Relaxed structures from a DFT study of these cases:
- tetrakis(tert-butoxo)hafnium adsorbed on a full inhibitor layer of acetylacetone (enol) (bound by Hacac → C5H7O2* + ½ H2; 2.7 per nm²) on bare Cu(111)
- the reaction [C5H7O2]* + Hf(OtBu)4 → OtBu* + [C5H7O2]Hf(OtBu)3* (Hf(OtBu)4 = tetrakis(tert-butoxo)hafnium) at a full inhibitor layer of acetylacetone (enol) (bound by Hacac → C5H7O2* + ½ H2; 2.7 per nm²) on bare Cu(111)
- the reaction Hf(OtBu)4 → C16H35HfO4* + H* (by C-H scission; Hf(OtBu)4 = tetrakis(tert-butoxo)hafnium) at a full inhibitor layer of acetylacetone (enol) (bound by Hacac → C5H7O2* + ½ H2; 2.7 per nm²) on bare Cu(111)
- the reaction Hf(OtBu)4 → Hf(OtBu)3* + OtBu* (Hf(OtBu)4 = tetrakis(tert-butoxo)hafnium) at a full inhibitor layer of acetylacetone (enol) (bound by Hacac → C5H7O2* + ½ H2; 2.7 per nm²) on bare Cu(111)
- tetrakis(tert-butoxo)hafnium adsorbed on a full inhibitor layer of acetylacetone (enol) (bound by Hacac → C5H7O2* + ½ H2; 2.7 per nm²), less one molecule per cell, on bare Cu(111)
- the reaction Hf(OtBu)4 → Hf(OtBu)3* + OtBu* (Hf(OtBu)4 = tetrakis(tert-butoxo)hafnium) at a full inhibitor layer of acetylacetone (enol) (bound by Hacac → C5H7O2* + ½ H2; 2.7 per nm²), less one molecule per cell, on bare Cu(111)
- the reaction Hf(OtBu)4 → C16H35HfO4* + H* (by C-H scission; Hf(OtBu)4 = tetrakis(tert-butoxo)hafnium) at a full inhibitor layer of acetylacetone (enol) (bound by Hacac → C5H7O2* + ½ H2; 2.7 per nm²), less one molecule per cell, on bare Cu(111)

They can include metastable forms and reference structures, such as a clean host or a free molecule. Learned potentials proposed many of the starting structures, and made any amorphous part.

A slab (C20Cu108H28O8), relaxed in r2SCAN+rVV10 with the first 54 atoms held:
164
Lattice="13.0813 0 0 -6.5407 11.3288 0 0 0 25" pbc="T T F"
Cu 2.907 0 6
Cu 7.267 0 6
Cu 11.628 0 6
Cu 0.727 1.259 6
Cu 5.087 1.259 6
Cu 9.448 1.259 6
Cu -1.454 2.518 6
Cu 2.907 2.518 6
Cu 7.267 2.518 6
Cu 0.727 3.776 6
Cu 5.087 3.776 6
Cu 9.448 3.776 6
Cu -1.454 5.035 6
Cu 2.907 5.035 6
Cu 7.267 5.035 6
Cu -3.634 6.294 6
Cu 0.727 6.294 6
Cu 5.087 6.294 6
Cu -1.454 7.553 6
Cu 2.907 7.553 6
Cu 7.267 7.553 6
Cu -3.634 8.811 6
Cu 0.727 8.811 6
Cu 5.087 8.811 6
Cu -5.814 10.07 6
Cu -1.453 10.07 6
Cu 2.907 10.07 6
Cu 1.454 0 8.056
Cu 5.814 0 8.056
Cu 10.174 0 8.056
Cu -0.727 1.259 8.056
Cu 3.634 1.259 8.056
Cu 7.994 1.259 8.056
Cu 1.454 2.518 8.056
Cu 5.814 2.518 8.056
Cu 10.174 2.518 8.056
Cu -0.727 3.776 8.056
Cu 3.634 3.776 8.056
Cu 7.994 3.776 8.056
Cu -2.907 5.035 8.056
Cu 1.454 5.035 8.056
Cu 5.814 5.035 8.056
Cu -0.727 6.294 8.056
Cu 3.634 6.294 8.056
Cu 7.994 6.294 8.056
Cu -2.907 7.553 8.056
Cu 1.454 7.553 8.056
Cu 5.814 7.553 8.056
Cu -5.087 8.811 8.056
Cu -0.727 8.811 8.056
Cu 3.634 8.811 8.056
Cu -2.907 10.07 8.056
Cu 1.454 10.07 8.056
Cu 5.814 10.07 8.056
Cu 8.726 0.004 10.113
Cu 6.53 1.246 10.07
Cu 10.885 1.246 10.132
Cu -0.023 2.498 10.13
Cu 4.351 2.505 10.08
Cu 8.718 2.488 10.117
Cu 2.159 3.754 10.089
Cu 6.531 3.761 10.076
Cu 10.89 3.769 10.09
Cu -0.01 5.014 10.146
Cu 4.36 5.016 10.073
Cu 8.711 5.018 10.072
Cu -2.161 6.289 10.131
Cu 2.154 6.273 10.096
Cu 6.544 6.293 10.105
Cu 4.355 7.524 10.059
Cu 8.71 7.552 10.088
Cu -2.187 8.783 10.11
Cu 2.161 8.792 10.086
Cu 6.546 8.804 10.1
Cu 0.011 10.042 10.092
Cu -4.363 10.069 10.123
Cu 4.36 10.059 10.076
Cu -6.536 11.322 10.13
Cu -2.213 11.324 10.1
Cu 2.152 1.239 10.151
Cu 0.003 7.545 10.176
Cu 7.242 0.017 12.091
Cu 5.102 1.264 12.113
Cu 2.972 2.517 12.106
Cu 7.221 2.512 12.123
Cu 11.544 2.498 12.119
Cu 5.09 3.762 12.138
Cu 9.359 3.777 12.096
Cu 2.946 5.007 12.091
Cu 7.236 5 12.126
Cu 5.071 6.251 12.122
Cu 9.411 6.256 12.064
Cu 2.929 7.524 12.069
Cu 5.039 8.742 12.072
Cu -3.594 8.783 12.118
Cu 2.903 10.043 12.087
Cu 7.235 10.035 12.127
Cu -1.439 10.087 12.052
Cu 5.013 11.255 12.113
Cu 0.694 1.242 12.208
Cu 0.768 3.764 12.153
Cu -1.479 5.035 12.162
Cu 0.738 6.242 12.188
Cu -1.461 7.541 12.223
Cu 7.215 7.464 12.167
Cu 0.792 8.858 12.224
Cu -3.609 11.314 12.215
Cu 9.381 1.241 12.258
O 8.016 8.702 13.648
O 12.69 0.054 13.77
O -1.921 3.821 13.782
O 0.884 2.533 13.862
O 9.693 1.34 14.244
O 0.877 6.271 14.217
O -1.331 8.145 14.175
O -3.901 11.273 14.201
C 0.996 8.623 14.5
C -0.401 8.931 14.522
C 1.506 7.296 14.606
H -1.669 10.653 14.628
H -2.799 6.213 14.674
C 10.576 4.133 14.892
H 3.355 6.248 14.866
C 8.023 8.621 14.945
H 1.645 9.406 14.877
C 12.417 0.301 14.998
C 0.551 2.472 15.093
H 7.925 6.5 15.077
C -0.784 10.255 15.121
H 4.113 10.481 15.112
H 0.025 10.978 15.051
H 6.377 7.301 15.163
C 9.349 1.975 15.28
H -1.235 5.799 15.295
C 2.82 7.089 15.312
H 3.447 7.981 15.291
C -2.289 5.529 15.366
C -4.002 10.855 15.378
H 0.805 4.545 15.482
C 7.417 7.373 15.502
C 9.756 3.278 15.62
C -0.195 1.43 15.665
H 5.554 9.657 15.715
C 5.027 10.614 15.698
C -4.553 9.607 15.771
H 7.373 1.488 15.865
H 2.123 3.533 16.021
C 1.031 3.591 15.961
H 3.674 1.207 16.058
H 8.548 0.213 16.2
C 8.391 1.291 16.22
H -1.022 10.093 16.179
H -2.67 5.699 16.372
H 2.607 6.84 16.359
C 3.031 0.435 16.48
H 9.363 3.678 16.546
H 7.457 7.333 16.589
H -0.448 1.528 16.712
H 4.774 10.908 16.717
H -4.59 9.411 16.836
H 2.175 0.915 16.96
H 0.613 3.55 16.966
H 8.468 1.663 17.241
H -2.972 11.204 17.248

A slab (C31Cu108H57HfO10), relaxed in r2SCAN+rVV10 with the first 54 atoms held:
207
Lattice="13.0813 0 0 -6.5407 11.3288 0 0 0 30" pbc="T T F"
Cu 2.907 0 6
Cu 7.267 0 6
Cu 11.628 0 6
Cu 0.727 1.259 6
Cu 5.087 1.259 6
Cu 9.448 1.259 6
Cu -1.454 2.518 6
Cu 2.907 2.518 6
Cu 7.267 2.518 6
Cu 0.727 3.776 6
Cu 5.087 3.776 6
Cu 9.448 3.776 6
Cu -1.454 5.035 6
Cu 2.907 5.035 6
Cu 7.267 5.035 6
Cu -3.634 6.294 6
Cu 0.727 6.294 6
Cu 5.087 6.294 6
Cu -1.454 7.553 6
Cu 2.907 7.553 6
Cu 7.267 7.553 6
Cu -3.634 8.811 6
Cu 0.727 8.811 6
Cu 5.087 8.811 6
Cu -5.814 10.07 6
Cu -1.453 10.07 6
Cu 2.907 10.07 6
Cu 1.454 0 8.056
Cu 5.814 0 8.056
Cu 10.174 0 8.056
Cu -0.727 1.259 8.056
Cu 3.634 1.259 8.056
Cu 7.994 1.259 8.056
Cu 1.454 2.518 8.056
Cu 5.814 2.518 8.056
Cu 10.174 2.518 8.056
Cu -0.727 3.776 8.056
Cu 3.634 3.776 8.056
Cu 7.994 3.776 8.056
Cu -2.907 5.035 8.056
Cu 1.454 5.035 8.056
Cu 5.814 5.035 8.056
Cu -0.727 6.294 8.056
Cu 3.634 6.294 8.056
Cu 7.994 6.294 8.056
Cu -2.907 7.553 8.056
Cu 1.454 7.553 8.056
Cu 5.814 7.553 8.056
Cu -5.087 8.811 8.056
Cu -0.727 8.811 8.056
Cu 3.634 8.811 8.056
Cu -2.907 10.07 8.056
Cu 1.454 10.07 8.056
Cu 5.814 10.07 8.056
Cu 2.155 1.244 10.118
Cu 6.545 1.253 10.109
Cu 10.903 1.269 10.097
Cu 4.355 2.501 10.067
Cu 8.71 2.515 10.116
Cu 2.154 3.766 10.107
Cu 6.541 3.757 10.1
Cu 10.896 3.763 10.145
Cu -0.005 5.007 10.137
Cu 4.355 5.018 10.077
Cu 8.714 5.015 10.1
Cu -2.187 6.274 10.086
Cu 2.181 6.282 10.082
Cu 6.541 6.287 10.12
Cu 0.003 7.539 10.068
Cu 4.354 7.537 10.077
Cu 8.71 7.544 10.129
Cu -2.194 8.811 10.102
Cu 2.171 8.797 10.082
Cu 6.533 8.803 10.095
Cu -4.375 10.058 10.107
Cu -0.022 10.057 10.113
Cu 4.347 10.059 10.068
Cu -6.537 11.327 10.125
Cu -2.189 11.307 10.097
Cu 2.171 11.31 10.076
Cu -0.001 2.506 10.195
Cu 2.907 0.021 12.114
Cu 9.417 1.187 12.092
Cu 5.082 1.256 12.11
Cu 2.93 2.505 12.081
Cu 9.434 3.707 12.138
Cu 5.04 3.765 12.099
Cu 2.917 5.044 12.115
Cu 7.196 5.054 12.131
Cu 0.759 6.323 12.11
Cu 5.044 6.28 12.127
Cu 9.428 6.3 12.108
Cu 2.899 7.543 12.121
Cu -1.403 7.552 12.068
Cu -3.622 8.764 12.124
Cu 0.739 8.799 12.131
Cu 5.023 8.787 12.093
Cu 2.883 10.042 12.123
Cu 7.224 10.061 12.135
Cu 0.728 11.3 12.15
Cu 5.047 11.269 12.074
Cu 7.206 2.444 12.187
Cu 11.601 2.486 12.195
Cu -1.373 5.061 12.155
Cu 7.203 7.515 12.179
Cu -1.399 10.069 12.19
Cu 0.74 1.191 12.268
Cu 0.758 3.802 12.254
O 7.937 3.799 13.696
O -2.753 5.071 13.659
O -2.886 9.915 13.744
O 7.655 8.792 13.829
O 11.489 2.261 14.224
O 0.979 3.608 14.291
C 0.558 1.265 14.517
C 12.205 1.287 14.59
C 1.356 2.447 14.627
H 3.434 2.956 14.766
H 2.785 8.576 14.842
H 1.019 0.361 14.904
C -2.839 5.041 14.941
H 4.268 6.542 14.94
H 3.979 11.312 14.856
C 7.98 4.033 14.964
H 1.357 7.543 14.95
C 7.989 8.464 15.022
C -2.837 9.527 14.971
H 2.879 5.459 15.114
H 5.563 10.514 15.109
C 11.533 0.107 15.242
H 6.849 6.697 15.191
H -0.745 9.272 15.181
H 3.07 1.284 15.286
C 2.711 2.314 15.276
H 5.889 4.07 15.27
H -0.802 4.805 15.411
H -1.34 6.478 15.352
C 2.098 8.09 15.542
H 6.643 2.525 15.621
C 9.076 4.623 15.593
C -3.874 8.841 15.607
H -1.316 10.874 15.588
C 6.77 3.607 15.729
C -1.625 5.474 15.687
C 3.591 6.081 15.665
C -1.556 9.811 15.685
C 7.018 7.612 15.77
H 6.051 8.117 15.839
H 1.59 8.865 16.121
H 11.465 0.305 16.318
H 2.624 2.668 16.31
H 4.176 5.443 16.334
H 7.701 0.056 16.465
C 2.861 7.15 16.465
H -3.702 8.53 16.63
H 9.047 4.71 16.671
H -1.586 9.529 16.737
H 9.503 1.77 16.77
H 6.817 3.873 16.784
H -1.768 5.467 16.767
H 7.357 7.358 16.773
H 1.185 5.87 16.957
O 3.828 7.915 17.182
H -4.872 10.847 17.196
C 7.44 0.149 17.523
H 0.513 0.819 17.522
C 1.912 6.504 17.47
H 6.655 0.903 17.625
C 9.278 1.827 17.837
H 0.504 10.519 17.866
C 1.224 0.13 17.983
H 8.583 2.655 17.996
H 1.37 7.272 18.03
H 2.474 5.889 18.178
O 3.087 10.822 18.184
C 8.672 0.522 18.341
O 6.079 9.801 18.324
H 10.202 2.047 18.376
H 2.015 0.717 18.459
Hf 4.205 9.291 18.479
H -4.58 8.972 18.882
C -6.021 10.571 19.003
H 12.191 0.768 19.598
C -5.034 9.603 19.649
C 8.325 0.629 19.824
H 7.582 1.409 20
C 12.916 0.098 20.068
O 3.866 8.644 20.249
H -4.24 10.138 20.175
H 1.383 11.009 20.186
H 9.221 0.867 20.401
H 7.528 8.959 20.362
H 0.558 0.705 20.617
H 1.802 7.031 20.597
H 4.123 6.074 20.77
H 5.847 10.79 20.784
H 1.444 8.619 21.296
C 2.021 7.702 21.429
C 3.512 8.022 21.467
C 4.335 6.745 21.604
H 5.399 6.987 21.592
H 1.701 7.222 22.356
H 4.104 6.226 22.536
H 3.273 9.922 22.465
C 3.826 8.991 22.603
H 4.893 9.221 22.617
H 3.553 8.562 23.568

A slab (C31Cu108H57HfO10), relaxed in r2SCAN+rVV10 with the first 54 atoms held:
207
Lattice="13.0813 0 0 -6.5407 11.3288 0 0 0 30" pbc="T T F"
Cu 2.907 0 6
Cu 7.267 0 6
Cu 11.628 0 6
Cu 0.727 1.259 6
Cu 5.087 1.259 6
Cu 9.448 1.259 6
Cu -1.454 2.518 6
Cu 2.907 2.518 6
Cu 7.267 2.518 6
Cu 0.727 3.776 6
Cu 5.087 3.776 6
Cu 9.448 3.776 6
Cu -1.454 5.035 6
Cu 2.907 5.035 6
Cu 7.267 5.035 6
Cu -3.634 6.294 6
Cu 0.727 6.294 6
Cu 5.087 6.294 6
Cu -1.454 7.553 6
Cu 2.907 7.553 6
Cu 7.267 7.553 6
Cu -3.634 8.811 6
Cu 0.727 8.811 6
Cu 5.087 8.811 6
Cu -5.814 10.07 6
Cu -1.453 10.07 6
Cu 2.907 10.07 6
Cu 1.454 0 8.056
Cu 5.814 0 8.056
Cu 10.174 0 8.056
Cu -0.727 1.259 8.056
Cu 3.634 1.259 8.056
Cu 7.994 1.259 8.056
Cu 1.454 2.518 8.056
Cu 5.814 2.518 8.056
Cu 10.174 2.518 8.056
Cu -0.727 3.776 8.056
Cu 3.634 3.776 8.056
Cu 7.994 3.776 8.056
Cu -2.907 5.035 8.056
Cu 1.454 5.035 8.056
Cu 5.814 5.035 8.056
Cu -0.727 6.294 8.056
Cu 3.634 6.294 8.056
Cu 7.994 6.294 8.056
Cu -2.907 7.553 8.056
Cu 1.454 7.553 8.056
Cu 5.814 7.553 8.056
Cu -5.087 8.811 8.056
Cu -0.727 8.811 8.056
Cu 3.634 8.811 8.056
Cu -2.907 10.07 8.056
Cu 1.454 10.07 8.056
Cu 5.814 10.07 8.056
Cu 2.181 1.243 10.142
Cu 10.898 1.242 10.083
Cu 0.003 2.507 10.092
Cu 4.356 2.49 10.129
Cu 8.714 2.518 10.134
Cu 6.548 3.749 10.103
Cu 2.178 3.763 10.087
Cu 10.886 3.765 10.132
Cu -0.026 5.019 10.126
Cu 4.356 5.02 10.079
Cu 8.722 5.009 10.107
Cu -2.185 6.271 10.106
Cu 2.165 6.281 10.081
Cu 6.523 6.284 10.073
Cu -0.011 7.541 10.085
Cu 4.349 7.538 10.084
Cu 8.702 7.54 10.071
Cu -2.192 8.795 10.071
Cu 2.17 8.79 10.085
Cu 6.541 8.817 10.115
Cu -4.367 10.073 10.127
Cu -0.003 10.058 10.074
Cu 4.356 10.065 10.109
Cu -2.193 11.321 10.126
Cu 2.169 11.307 10.07
Cu 6.537 11.321 10.141
Cu 6.532 1.261 10.158
Cu 0.732 1.236 12.124
Cu 9.409 1.177 12.065
Cu 11.599 2.498 12.068
Cu 2.974 2.578 12.141
Cu 0.718 3.838 12.117
Cu 5.095 3.803 12.111
Cu 2.923 5.078 12.106
Cu 7.238 5.061 12.085
Cu 0.73 6.306 12.139
Cu 5.078 6.287 12.129
Cu 9.414 6.303 12.098
Cu -1.449 7.532 12.135
Cu 2.892 7.535 12.129
Cu 7.251 7.515 12.125
Cu -3.609 8.733 12.087
Cu 0.726 8.774 12.137
Cu 5.06 8.761 12.128
Cu -1.421 9.984 12.071
Cu 2.874 10.014 12.132
Cu 0.732 11.263 12.115
Cu 5.124 1.23 12.225
Cu 7.242 2.505 12.245
Cu 9.423 3.756 12.205
Cu -1.446 5.057 12.221
Cu 7.236 9.984 12.201
Cu 5.01 11.228 12.177
Cu -3.61 11.266 12.193
O 12.232 1.264 13.647
O 1.567 2.526 13.655
O 4.133 0.617 13.937
O 10.626 4.236 13.907
O -4.895 10.717 13.893
O 8.136 2.977 14.049
H -0.184 10.496 14.7
H 5.96 4.54 14.769
C -0.845 1.516 14.911
C 1.395 2.589 14.928
H 3.839 6.933 14.925
H 7.337 8.436 14.879
H 4.683 8.482 14.91
C -4.459 10.12 14.943
C -2.182 11.136 14.905
C 7.93 3.811 14.991
C 10.217 4.81 14.983
H -1.806 6.645 14.96
H 10.144 1.506 15.209
H 1.604 8.246 15.244
H 2.526 9.751 15.235
H 2.795 4.136 15.293
C -3.164 10.295 15.445
C -0.784 11.065 15.427
H 6.204 0.73 15.48
C 0.219 2.159 15.549
C 6.527 3.946 15.503
C 8.941 4.631 15.525
H 3.402 2.512 15.572
H 6.045 2.968 15.551
C -1.906 5.77 15.617
C 4.312 7.686 15.563
C 7.677 9.176 15.614
H 4.397 11.306 15.576
C 11.037 1.065 15.669
C 2.529 3.158 15.712
H -0.917 5.308 15.676
C 2.162 8.944 15.876
H 6.791 9.723 15.952
H 5.166 7.231 16.072
H -2.882 9.697 16.301
H 8.687 5.23 16.39
H -0.725 10.564 16.391
H 6.475 4.448 16.469
H -4.957 8.666 16.467
H 0.141 2.293 16.619
H -2.23 6.097 16.605
C 3.323 8.245 16.576
H 1.481 9.369 16.618
H 11.081 1.334 16.723
H 2.304 3.251 16.774
H 8.307 1.477 16.93
H 2.262 6.383 16.9
O 4.003 9.2 17.377
H 1.68 0.631 17.503
C 2.806 7.131 17.482
C 7.802 1.411 17.897
H 7.034 2.186 17.939
H 7.315 0.437 17.965
H 10.02 3.007 17.959
H 3.639 6.641 17.991
H 2.13 7.54 18.238
H -4.321 10.466 18.267
C 1.947 0.176 18.458
H 0.084 2.192 18.808
O 6.21 10.917 18.808
O 9.762 0.536 18.93
H 2.819 0.695 18.864
C 9.529 2.912 18.929
Hf 4.366 10.326 18.895
C 8.806 1.572 19.034
H 8.824 3.739 19.032
C 0.77 0.234 19.425
C 0.38 1.679 19.726
H 10.282 2.995 19.715
H 1.21 2.226 20.178
C 8.113 1.442 20.388
H -0.468 1.704 20.414
H 7.619 0.471 20.465
H 7.364 2.225 20.522
H 3.238 6.831 20.543
O 4.086 9.338 20.511
H -5.2 9.782 20.503
C -5.437 10.825 20.719
H 4.907 6.919 21.128
H 1.607 8.653 21.099
H 8.847 1.52 21.192
H -4.581 11.281 21.22
C 3.867 7.132 21.382
H 6.79 10.849 21.398
C 3.691 8.621 21.662
C 2.228 8.946 21.948
H 2.107 10.017 22.114
H 3.592 6.536 22.255
H 5.622 8.846 22.6
H 1.874 8.414 22.834
C 4.576 9.061 22.823
H 4.47 10.135 22.988
H 4.302 8.54 23.743

A slab (C15Cu108H21O6), relaxed in r2SCAN+rVV10 with the first 54 atoms held:
150
Lattice="13.0813 0 0 -6.5407 11.3288 0 0 0 25" pbc="T T F"
Cu 2.907 0 6
Cu 7.267 0 6
Cu 11.628 0 6
Cu 0.727 1.259 6
Cu 5.087 1.259 6
Cu 9.448 1.259 6
Cu -1.454 2.518 6
Cu 2.907 2.518 6
Cu 7.267 2.518 6
Cu 0.727 3.776 6
Cu 5.087 3.776 6
Cu 9.448 3.776 6
Cu -1.454 5.035 6
Cu 2.907 5.035 6
Cu 7.267 5.035 6
Cu -3.634 6.294 6
Cu 0.727 6.294 6
Cu 5.087 6.294 6
Cu -1.454 7.553 6
Cu 2.907 7.553 6
Cu 7.267 7.553 6
Cu -3.634 8.811 6
Cu 0.727 8.811 6
Cu 5.087 8.811 6
Cu -5.814 10.07 6
Cu -1.453 10.07 6
Cu 2.907 10.07 6
Cu 1.454 0 8.056
Cu 5.814 0 8.056
Cu 10.174 0 8.056
Cu -0.727 1.259 8.056
Cu 3.634 1.259 8.056
Cu 7.994 1.259 8.056
Cu 1.454 2.518 8.056
Cu 5.814 2.518 8.056
Cu 10.174 2.518 8.056
Cu -0.727 3.776 8.056
Cu 3.634 3.776 8.056
Cu 7.994 3.776 8.056
Cu -2.907 5.035 8.056
Cu 1.454 5.035 8.056
Cu 5.814 5.035 8.056
Cu -0.727 6.294 8.056
Cu 3.634 6.294 8.056
Cu 7.994 6.294 8.056
Cu -2.907 7.553 8.056
Cu 1.454 7.553 8.056
Cu 5.814 7.553 8.056
Cu -5.087 8.811 8.056
Cu -0.727 8.811 8.056
Cu 3.634 8.811 8.056
Cu -2.907 10.07 8.056
Cu 1.454 10.07 8.056
Cu 5.814 10.07 8.056
Cu 2.18 1.243 10.142
Cu 10.898 1.241 10.081
Cu 0.003 2.508 10.091
Cu 4.356 2.489 10.132
Cu 8.715 2.518 10.133
Cu 6.547 3.749 10.101
Cu 2.179 3.764 10.088
Cu 10.884 3.766 10.136
Cu -0.026 5.02 10.126
Cu 4.357 5.021 10.08
Cu 8.722 5.009 10.106
Cu -2.185 6.272 10.105
Cu 2.168 6.283 10.083
Cu 6.522 6.285 10.073
Cu -0.009 7.542 10.084
Cu 4.348 7.538 10.087
Cu 8.701 7.541 10.07
Cu -2.191 8.796 10.07
Cu 2.171 8.789 10.087
Cu 6.538 8.817 10.115
Cu -4.369 10.072 10.124
Cu -0.003 10.057 10.075
Cu 4.356 10.063 10.109
Cu -2.193 11.321 10.128
Cu 2.17 11.305 10.071
Cu 6.536 11.321 10.139
Cu 6.532 1.259 10.158
Cu 0.726 1.235 12.124
Cu 9.41 1.175 12.063
Cu 11.597 2.498 12.068
Cu 2.973 2.574 12.143
Cu 0.718 3.836 12.114
Cu 5.094 3.801 12.11
Cu 2.922 5.076 12.107
Cu 7.235 5.062 12.082
Cu 0.732 6.306 12.135
Cu 5.076 6.289 12.137
Cu 9.412 6.304 12.092
Cu -1.448 7.536 12.129
Cu 2.896 7.536 12.143
Cu 7.25 7.516 12.125
Cu -3.609 8.734 12.084
Cu 0.728 8.775 12.138
Cu 5.059 8.76 12.137
Cu -1.419 9.986 12.075
Cu 2.876 10.012 12.137
Cu 0.734 11.263 12.116
Cu 5.125 1.226 12.233
Cu 7.241 2.502 12.237
Cu 9.424 3.756 12.21
Cu -1.446 5.059 12.22
Cu 7.235 9.984 12.196
Cu 5.013 11.229 12.174
Cu -3.603 11.267 12.191
O 12.215 1.289 13.659
O 1.562 2.506 13.656
O -2.431 4.302 13.92
O -4.855 10.729 13.867
O 4.174 0.624 13.971
O 8.18 3.036 14.009
H 5.956 4.489 14.77
H -0.202 10.427 14.795
C -0.858 1.543 14.923
C 1.405 2.561 14.932
H -1.916 6.791 14.891
H 7.557 8.338 14.907
C -4.456 10.165 14.949
C 7.954 3.845 14.972
C 10.212 4.904 14.967
C -2.171 11.162 14.956
H 10.155 1.758 15.266
H 2.742 4.15 15.325
H 10.745 0.117 15.455
H 6.252 0.706 15.483
H 3.44 2.548 15.48
H 6.112 2.918 15.538
C 6.553 3.915 15.496
C 8.938 4.693 15.507
C -3.187 10.36 15.503
C -0.776 11.059 15.489
C 0.232 2.137 15.565
H -0.945 5.527 15.63
C -1.959 5.928 15.571
C 7.669 9.199 15.578
C 10.985 1.163 15.665
C 2.546 3.138 15.698
H 6.683 9.661 15.655
H 8.661 5.295 16.363
H -2.941 9.783 16.385
H 6.486 4.406 16.465
H -0.733 10.611 16.481
H 0.168 2.271 16.637
H -2.294 6.263 16.551
H -5.08 8.853 16.555
H 11.066 1.325 16.737
H 2.366 3.166 16.77

A slab (C15Cu108H21O6), relaxed in r2SCAN+rVV10 with the first 54 atoms held:
150
Lattice="13.0813 0 0 -6.5407 11.3288 0 0 0 25" pbc="T T F"
Cu 2.907 0 6
Cu 7.267 0 6
Cu 11.628 0 6
Cu 0.727 1.259 6
Cu 5.087 1.259 6
Cu 9.448 1.259 6
Cu -1.454 2.518 6
Cu 2.907 2.518 6
Cu 7.267 2.518 6
Cu 0.727 3.776 6
Cu 5.087 3.776 6
Cu 9.448 3.776 6
Cu -1.454 5.035 6
Cu 2.907 5.035 6
Cu 7.267 5.035 6
Cu -3.634 6.294 6
Cu 0.727 6.294 6
Cu 5.087 6.294 6
Cu -1.454 7.553 6
Cu 2.907 7.553 6
Cu 7.267 7.553 6
Cu -3.634 8.811 6
Cu 0.727 8.811 6
Cu 5.087 8.811 6
Cu -5.814 10.07 6
Cu -1.453 10.07 6
Cu 2.907 10.07 6
Cu 1.454 0 8.056
Cu 5.814 0 8.056
Cu 10.174 0 8.056
Cu -0.727 1.259 8.056
Cu 3.634 1.259 8.056
Cu 7.994 1.259 8.056
Cu 1.454 2.518 8.056
Cu 5.814 2.518 8.056
Cu 10.174 2.518 8.056
Cu -0.727 3.776 8.056
Cu 3.634 3.776 8.056
Cu 7.994 3.776 8.056
Cu -2.907 5.035 8.056
Cu 1.454 5.035 8.056
Cu 5.814 5.035 8.056
Cu -0.727 6.294 8.056
Cu 3.634 6.294 8.056
Cu 7.994 6.294 8.056
Cu -2.907 7.553 8.056
Cu 1.454 7.553 8.056
Cu 5.814 7.553 8.056
Cu -5.087 8.811 8.056
Cu -0.727 8.811 8.056
Cu 3.634 8.811 8.056
Cu -2.907 10.07 8.056
Cu 1.454 10.07 8.056
Cu 5.814 10.07 8.056
Cu 6.537 1.247 10.064
Cu 10.88 1.241 10.1
Cu 2.17 1.266 10.13
Cu 0.021 2.494 10.132
Cu 4.34 2.512 10.098
Cu 8.726 2.499 10.125
Cu 2.162 3.763 10.141
Cu 6.533 3.769 10.071
Cu 10.882 3.769 10.102
Cu 0.003 5 10.12
Cu 4.343 5.025 10.083
Cu 8.715 5.004 10.105
Cu -2.182 6.284 10.079
Cu 2.167 6.288 10.08
Cu 6.524 6.281 10.069
Cu -0.011 7.532 10.076
Cu 8.717 7.546 10.091
Cu 4.357 7.551 10.114
Cu -2.205 8.795 10.109
Cu 2.176 8.814 10.113
Cu 6.524 8.813 10.117
Cu -4.386 10.043 10.127
Cu -0.003 10.045 10.071
Cu 4.339 10.05 10.12
Cu -6.523 11.308 10.138
Cu -2.187 11.314 10.071
Cu 2.185 11.325 10.126
Cu 11.61 0.015 12.073
Cu 5.089 1.235 12.1
Cu 7.195 2.507 12.068
Cu 11.626 2.507 12.057
Cu 5.102 3.8 12.108
Cu -1.474 5.042 12.115
Cu 7.242 5.022 12.112
Cu 2.91 5.076 12.116
Cu 0.719 6.303 12.124
Cu 5.073 6.273 12.135
Cu 9.451 6.263 12.106
Cu -1.447 7.521 12.129
Cu 2.879 7.532 12.135
Cu 7.251 7.462 12.063
Cu 0.683 8.777 12.113
Cu -1.451 10.047 12.114
Cu -3.596 11.311 12.059
Cu 0.653 11.31 12.068
Cu 0.752 1.175 12.245
Cu 9.423 1.236 12.214
Cu 2.952 2.57 12.171
Cu 0.719 3.802 12.239
Cu 9.425 3.808 12.209
Cu -3.584 8.756 12.185
Cu 5.041 8.767 12.174
Cu 2.837 10.017 12.202
Cu 7.267 10.002 12.224
O 9.143 2.582 13.866
O -4.574 9.143 13.918
O 5.784 9.665 13.923
O 2.581 11.126 13.957
O 3.161 2.491 14.184
O 0.408 3.387 14.19
C 1.214 1.144 14.447
C 0.231 2.188 14.55
C 2.615 1.438 14.599
H 0.261 9.838 14.746
H -3.535 6.797 14.804
H 0.902 0.188 14.858
C 8.413 2.478 14.917
H 11.231 2.518 14.931
H 7.304 4.28 14.852
C 1.758 11.311 14.918
H 3.85 8.216 15.014
C -4.838 8.447 14.958
C 5.816 8.985 15.011
H 11.725 0.807 15.06
H -3.305 10.761 15.056
H 4.513 0.676 15.214
C -1.058 1.841 15.246
C 3.457 0.455 15.369
C 7.996 1.252 15.443
C 7.98 3.763 15.547
C -3.722 7.619 15.51
H -2.801 8.205 15.541
C 6.974 8.41 15.548
H 1.722 9.254 15.52
C 1.05 10.11 15.464
H 8.85 4.411 15.68
C 4.502 8.778 15.695
H 4.028 9.748 15.858
H 7.341 1.285 16.303
H -0.907 1.962 16.325
H 3.219 0.532 16.435
H 0.588 10.301 16.432
H 7.471 3.617 16.498
H -3.947 7.203 16.491
H 6.865 7.83 16.454
H 4.593 8.241 16.637
